Relaxed structures from a DFT study of gaseous ZrHCl; name: chlorohydridozirconium

They can include metastable forms and fragments. An ion may have rearranged or come apart. Learned potentials proposed many of the starting structures.

The neutral form of ZrHCl (1 Cl, 1 H and 1 Zr atoms, triplet), relaxed in ωB97X-D3(BJ):
3
pbc="F F F"
Zr -0.468 0.273 -0.363
H -0.922 -1.544 -0.303
Cl 1.39 1.27 0.666

The cation of ZrHCl (1 Cl, 1 H and 1 Zr atoms, charge +1, doublet), relaxed in ωB97X-D3(BJ):
3
pbc="F F F"
Zr -0.558 0.454 -0.418
H -0.768 -1.327 -0.292
Cl 1.325 0.872 0.709

The anion of ZrHCl (1 Cl, 1 H and 1 Zr atoms, charge -1, doublet), relaxed in ωB97X-D3(BJ):
3
pbc="F F F"
Zr -0.301 0.079 -0.21
H -1.128 -1.672 -0.375
Cl 1.429 1.593 0.585
